Relaxed structures: Li2O

Films of Li2O with (001) faces were cut to different thicknesses. Each has the bulk's composition, and bare surfaces. The in-plane lattice was held at the bulk's, and all atoms relaxed.

The (001) surface of Li2O (Pnma), 5.8 Å film, relaxed in HSE06:
12
Lattice="5.0441 0 0 0 3.0857 0 0 0 17.7688" pbc="T T F"
Li 4.689 0.771 6.554
Li 2.013 2.314 6.874
O 3.796 2.314 7.073
O 1.239 0.771 7.716
Li 3.164 0.771 8.027
Li 0.23 2.314 8.138
Li 2.752 2.314 9.631
Li 0.642 0.771 9.742
O 3.761 0.771 10.053
O 1.274 2.314 10.696
Li 4.535 2.314 10.895
Li 2.167 0.771 11.215

The (001) surface of Li2O (Pnma), 5.8 Å film, relaxed in PBEsol:
12
Lattice="5.0615 0 0 0 3.092 0 0 0 17.7688" pbc="T T F"
Li 4.71 0.773 6.538
Li 2.016 2.319 6.868
O 3.81 2.319 7.066
O 1.245 0.773 7.727
Li 3.185 0.773 8.026
Li 0.218 2.319 8.155
Li 2.749 2.319 9.614
Li 0.654 0.773 9.743
O 3.776 0.773 10.042
O 1.28 2.319 10.703
Li 4.546 2.319 10.901
Li 2.18 0.773 11.231

The (001) surface of Li2O (Pnma), 5.8 Å film, relaxed in r2SCAN:
12
Lattice="5.0546 0 0 0 3.0897 0 0 0 17.7688" pbc="T T F"
Li 4.703 0.772 6.549
Li 2.013 2.317 6.87
O 3.804 2.317 7.078
O 1.243 0.772 7.727
Li 3.175 0.772 8.027
Li 0.225 2.317 8.156
Li 2.752 2.317 9.613
Li 0.647 0.772 9.742
O 3.771 0.772 10.041
O 1.277 2.317 10.691
Li 4.541 2.317 10.899
Li 2.176 0.772 11.22

The (001) surface of Li2O (Pnma), 8.7 Å film, relaxed in HSE06:
18
Lattice="5.0441 0 0 0 3.0857 0 0 0 20.6816" pbc="T T F"
Li 4.729 0.771 6.5
Li 2.011 2.314 6.895
O 3.821 2.314 6.978
O 1.27 0.771 7.792
Li 3.224 0.771 7.964
Li 0.164 2.314 8.177
Li 2.638 2.314 9.493
Li 0.661 0.771 9.803
O 3.774 0.771 9.874
O 1.27 2.314 10.808
Li 4.384 2.314 10.878
Li 2.406 0.771 11.188
Li 4.88 0.771 12.505
Li 1.82 2.314 12.718
O 3.774 2.314 12.89
O 1.223 0.771 13.704
Li 3.033 0.771 13.787
Li 0.315 2.314 14.182

The (001) surface of Li2O (Pnma), 8.7 Å film, relaxed in PBEsol:
18
Lattice="5.0615 0 0 0 3.092 0 0 0 20.6816" pbc="T T F"
Li 4.762 0.773 6.481
Li 2.027 2.319 6.885
O 3.849 2.319 6.969
O 1.291 0.773 7.804
Li 3.256 0.773 7.962
Li 0.163 2.319 8.192
Li 2.622 2.319 9.473
Li 0.673 0.773 9.815
O 3.791 0.773 9.865
O 1.27 2.319 10.817
Li 4.389 2.319 10.867
Li 2.439 0.773 11.208
Li 4.898 0.773 12.489
Li 1.806 2.319 12.719
O 3.77 2.319 12.878
O 1.212 0.773 13.712
Li 3.035 0.773 13.797
Li 0.299 2.319 14.2

The (001) surface of Li2O (Pnma), 8.7 Å film, relaxed in r2SCAN:
18
Lattice="5.0546 0 0 0 3.0897 0 0 0 20.6816" pbc="T T F"
Li 4.745 0.772 6.496
Li 2.012 2.317 6.895
O 3.832 2.317 6.984
O 1.279 0.772 7.811
Li 3.236 0.772 7.965
Li 0.157 2.317 8.2
Li 2.627 2.317 9.48
Li 0.669 0.772 9.811
O 3.785 0.772 9.867
O 1.27 2.317 10.814
Li 4.386 2.317 10.87
Li 2.427 0.772 11.202
Li 4.898 0.772 12.482
Li 1.818 2.317 12.716
O 3.775 2.317 12.871
O 1.222 0.772 13.698
Li 3.042 0.772 13.787
Li 0.309 2.317 14.186

The (001) surface of Li2O (Pnma), 11.7 Å film, relaxed in HSE06:
24
Lattice="5.0441 0 0 0 3.0857 0 0 0 23.5944" pbc="T T F"
Li 4.705 0.771 6.493
Li 1.978 2.314 6.917
O 3.797 2.314 6.962
O 1.251 0.771 7.825
Li 3.205 0.771 7.956
Li 0.107 2.314 8.199
Li 2.603 2.314 9.501
Li 0.697 0.771 9.812
O 3.779 0.771 9.834
Li 4.368 2.314 10.828
O 1.258 2.314 10.867
Li 2.516 0.771 11.261
Li 5.038 0.771 12.333
O 3.78 2.314 12.728
Li 1.846 2.314 12.766
O 1.257 0.771 13.76
Li 3.219 0.771 13.783
Li 0.081 2.314 14.094
Li 2.629 2.314 15.395
Li 0.683 0.771 15.639
O 3.773 0.771 15.769
O 1.275 2.314 16.633
Li 4.5 2.314 16.678
Li 2.183 0.771 17.101

The (001) surface of Li2O (Pnma), 11.7 Å film, relaxed in PBEsol:
24
Lattice="5.0615 0 0 0 3.092 0 0 0 23.5944" pbc="T T F"
Li 4.725 0.773 6.474
Li 1.979 2.319 6.906
O 3.81 2.319 6.953
O 1.259 0.773 7.833
Li 3.221 0.773 7.948
Li 0.091 2.319 8.215
Li 2.593 2.319 9.484
Li 0.708 0.773 9.816
O 3.797 0.773 9.824
Li 4.378 2.319 10.819
O 1.259 2.319 10.877
Li 2.549 0.773 11.277
Li 0.019 0.773 12.317
O 3.789 2.319 12.718
Li 1.847 2.319 12.775
O 1.266 0.773 13.771
Li 3.239 0.773 13.778
Li 0.062 2.319 14.11
Li 2.622 2.319 15.379
Li 0.69 0.773 15.646
O 3.79 0.773 15.761
O 1.28 2.319 16.642
Li 4.51 2.319 16.689
Li 2.195 0.773 17.12

The (001) surface of Li2O (Pnma), 11.7 Å film, relaxed in r2SCAN:
24
Lattice="5.0546 0 0 0 3.0897 0 0 0 23.5944" pbc="T T F"
Li 4.718 0.772 6.488
Li 1.977 2.317 6.916
O 3.805 2.317 6.968
O 1.258 0.772 7.842
Li 3.213 0.772 7.956
Li 0.097 2.317 8.221
Li 2.596 2.317 9.491
Li 0.704 0.772 9.819
O 3.791 0.772 9.831
Li 4.373 2.317 10.825
O 1.258 2.317 10.875
Li 2.537 0.772 11.275
Li 0.009 0.772 12.32
O 3.785 2.317 12.72
Li 1.846 2.317 12.77
O 1.264 0.772 13.763
Li 3.231 0.772 13.775
Li 0.069 2.317 14.103
Li 2.624 2.317 15.373
Li 0.686 0.772 15.638
O 3.785 0.772 15.753
O 1.278 2.317 16.626
Li 4.504 2.317 16.679
Li 2.191 0.772 17.106

The (001) surface of Li2O (Pnma), 14.6 Å film, relaxed in HSE06:
30
Lattice="5.0441 0 0 0 3.0857 0 0 0 26.5072" pbc="T T F"
Li 4.701 0.771 6.494
Li 1.972 2.314 6.924
O 3.792 2.314 6.961
O 1.248 0.771 7.835
Li 3.201 0.771 7.956
Li 0.095 2.314 8.207
Li 2.597 2.314 9.504
Li 0.699 0.771 9.819
O 3.78 0.771 9.828
Li 4.369 2.314 10.826
O 1.255 2.314 10.883
Li 2.54 0.771 11.27
Li 0.016 0.771 12.342
O 3.771 2.314 12.702
Li 1.814 2.314 12.774
Li 3.23 0.771 13.733
O 1.273 0.771 13.805
Li 5.028 2.314 14.165
Li 2.504 2.314 15.237
O 3.789 0.771 15.625
Li 0.675 0.771 15.682
O 1.264 2.314 16.679
Li 4.345 2.314 16.688
Li 2.447 0.771 17.004
Li 4.949 0.771 18.301
Li 1.843 2.314 18.551
O 3.796 2.314 18.672
O 1.252 0.771 19.547
Li 3.072 0.771 19.583
Li 0.343 2.314 20.013

The (001) surface of Li2O (Pnma), 14.6 Å film, relaxed in PBEsol:
30
Lattice="5.0615 0 0 0 3.092 0 0 0 26.5072" pbc="T T F"
Li 4.72 0.773 6.472
Li 1.972 2.319 6.909
O 3.805 2.319 6.949
O 1.256 0.773 7.839
Li 3.216 0.773 7.945
Li 0.08 2.319 8.218
Li 2.589 2.319 9.483
Li 0.71 0.773 9.82
O 3.797 0.773 9.814
Li 4.379 2.319 10.814
O 1.256 2.319 10.888
Li 2.57 0.773 11.28
Li 0.035 0.773 12.328
O 3.78 2.319 12.691
Li 1.815 2.319 12.778
Li 3.247 0.773 13.729
O 1.281 0.773 13.816
Li 5.027 2.319 14.179
Li 2.491 2.319 15.227
O 3.805 0.773 15.619
Li 0.682 0.773 15.693
O 1.264 2.319 16.693
Li 4.351 2.319 16.687
Li 2.473 0.773 17.024
Li 4.982 0.773 18.289
Li 1.845 2.319 18.563
O 3.806 2.319 18.669
O 1.256 0.773 19.558
Li 3.089 0.773 19.599
Li 0.341 2.319 20.036

The (001) surface of Li2O (Pnma), 14.6 Å film, relaxed in r2SCAN:
30
Lattice="5.0546 0 0 0 3.0897 0 0 0 26.5072" pbc="T T F"
Li 4.714 0.772 6.489
Li 1.971 2.317 6.922
O 3.8 2.317 6.967
O 1.255 0.772 7.85
Li 3.21 0.772 7.956
Li 0.087 2.317 8.227
Li 2.591 2.317 9.493
Li 0.706 0.772 9.826
O 3.792 0.772 9.825
Li 4.374 2.317 10.823
O 1.255 2.317 10.889
Li 2.558 0.772 11.281
Li 0.027 0.772 12.333
O 3.775 2.317 12.697
Li 1.815 2.317 12.777
Li 3.24 0.772 13.73
O 1.279 0.772 13.81
Li 5.028 2.317 14.174
Li 2.496 2.317 15.226
O 3.799 0.772 15.618
Li 0.68 0.772 15.685
O 1.262 2.317 16.682
Li 4.349 2.317 16.681
Li 2.463 0.772 17.014
Li 4.968 0.772 18.28
Li 1.845 2.317 18.552
O 3.8 2.317 18.657
O 1.254 0.772 19.541
Li 3.084 0.772 19.586
Li 0.341 2.317 20.019
